Relaxed structures: Cmc21 Rb2Se3(110) on I-42m Ag2BaGeS4(100)

1 cell of Rb2Se3(110) on 1 of Ag2BaGeS4(100), with [1-10] along [010]; the film is strained by +2.1% and +1.5% in the plane and −1.0% along its normal. The learned potential PET-MAD placed the film on the substrate, for up to three pairs of terminations. DFT then relaxed up to 6 Å on each side of the interface, with the rest of the substrate held and the rest of the film rigid, and the same atoms of each slab alone.

The interface (14 Ag, 7 Ba, 7 Ge, 16 Rb, 28 S and 24 Se atoms), relaxed in r2SCAN+rVV10:
96
Lattice="6.8125 0 0 0 8.0011 0 0 0 61.44" pbc="T T F"
S 1.235 2.613 6.533
S 5.571 5.387 6.534
Ge 6.81 4.001 7.724
Ag 3.254 2.575 7.931
Ag 3.553 5.416 7.932
Ba 0.004 7.997 7.965
S 5.453 2.768 9.06
S 1.356 5.232 9.059
S 2.095 1.252 10.034
S 4.718 6.751 10.034
Ge 3.406 0.001 11.306
Ag 6.772 1.869 11.259
Ba 3.408 4.003 11.35
Ag 0.035 6.132 11.261
S 4.7 1.251 12.604
S 2.113 6.75 12.604
S 1.293 2.75 13.424
S 5.519 5.252 13.424
Ba 0 0 14.717
Ag 3.406 2 14.717
Ge 0 4.001 14.717
Ag 3.406 6.001 14.717
S 5.519 2.75 16.011
S 1.293 5.252 16.011
S 2.113 1.251 16.83
S 4.7 6.75 16.83
Ge 3.406 0 18.123
Ag 0 2 18.123
Ba 3.406 4.001 18.123
Ag 0 6.001 18.123
S 4.7 1.251 19.417
S 2.113 6.75 19.417
S 1.293 2.75 20.236
S 5.519 5.252 20.236
Ba 0 0 21.53
Ag 3.406 2 21.53
Ge 0 4.001 21.53
Ag 3.406 6.001 21.53
S 5.519 2.75 22.823
S 1.293 5.252 22.823
S 2.113 1.251 23.643
S 4.7 6.75 23.643
Ag 0.019 1.607 24.938
Ba 3.384 4.007 24.896
Ag 0.027 6.35 24.949
Ge 3.39 7.982 24.949
S 4.725 1.256 26.19
S 2.134 6.737 26.27
S 5.493 5.188 27.089
S 1.389 2.639 27.229
Ag 3.642 2.609 28.221
Ge 0.06 4.013 28.409
Ba 6.649 7.92 28.379
Ag 3.531 5.549 28.632
S 5.61 2.708 29.695
S 1.294 5.323 29.675
Se 4.308 7.386 30.685
Rb 1.907 2.22 31.16
Se 6.456 7.401 31.821
Rb 5.195 4.263 32.62
Se 1.751 4.823 33.146
Se 6.63 0.972 33.596
Rb 3.418 7.784 34.023
Se 2.557 3.426 34.889
Se 4.133 4.861 35.96
Rb 0.695 6.104 36.086
Rb 6.101 2.104 37.075
Se 2.666 0.852 37.2
Se 4.212 7.472 38.387
Rb 3.206 3.856 39.098
Se 6.555 4.843 39.23
Se 4.909 0.859 40.198
Rb 1.44 7.855 40.33
Se 0.438 3.469 41.053
Se 1.987 4.861 42.226
Rb 5.361 6.104 42.353
Rb 3.955 2.104 43.341
Se 0.52 0.852 43.466
Se 2.066 7.472 44.654
Rb 1.06 3.856 45.365
Se 4.409 4.843 45.496
Se 2.763 0.859 46.465
Rb 6.107 7.855 46.597
Se 5.104 3.469 47.319
Se 6.653 4.861 48.493
Rb 3.215 6.104 48.619
Rb 1.809 2.104 49.608
Se 5.186 0.852 49.733
Se 6.744 7.486 50.939
Rb 5.754 3.869 51.685
Se 2.29 4.874 51.696
Se 0.562 0.858 52.79
Rb 3.919 7.99 52.849
Se 3 3.648 53.608
Rb 0.815 5.948 54.735
Se 4.238 5.2 54.896

The strained slab of Cmc21 Rb2Se3(110) alone (16 Rb and 24 Se atoms), relaxed in r2SCAN+rVV10:
40
Lattice="6.8125 0 0 0 8.0011 0 0 0 38.4" pbc="T T F"
Se 5.061 1.145 7.154
Rb 1.676 1.923 7.308
Se 6.321 7.624 8.454
Rb 5.391 3.969 9.194
Se 1.942 4.832 9.252
Se 0.224 0.869 10.357
Rb 3.566 7.85 10.367
Se 2.569 3.47 11.112
Se 4.129 4.848 12.31
Rb 0.69 6.091 12.437
Rb 6.096 2.091 13.425
Se 2.661 0.838 13.551
Se 4.207 7.458 14.738
Rb 3.201 3.842 15.449
Se 6.551 4.83 15.581
Se 4.904 0.845 16.549
Rb 1.436 7.842 16.681
Se 0.434 3.455 17.404
Se 1.983 4.848 18.577
Rb 5.357 6.091 18.703
Rb 3.95 2.091 19.692
Se 0.516 0.838 19.817
Se 2.062 7.458 21.005
Rb 1.055 3.842 21.715
Se 4.405 4.83 21.847
Se 2.758 0.845 22.816
Rb 6.103 7.842 22.947
Se 5.1 3.455 23.67
Se 6.649 4.848 24.843
Rb 3.211 6.091 24.97
Rb 1.805 2.091 25.959
Se 5.182 0.838 26.084
Se 6.74 7.473 27.289
Rb 5.75 3.855 28.035
Se 2.286 4.861 28.046
Se 0.558 0.845 29.14
Rb 3.914 7.977 29.2
Se 2.996 3.634 29.959
Rb 0.811 5.935 31.086
Se 4.234 5.186 31.246
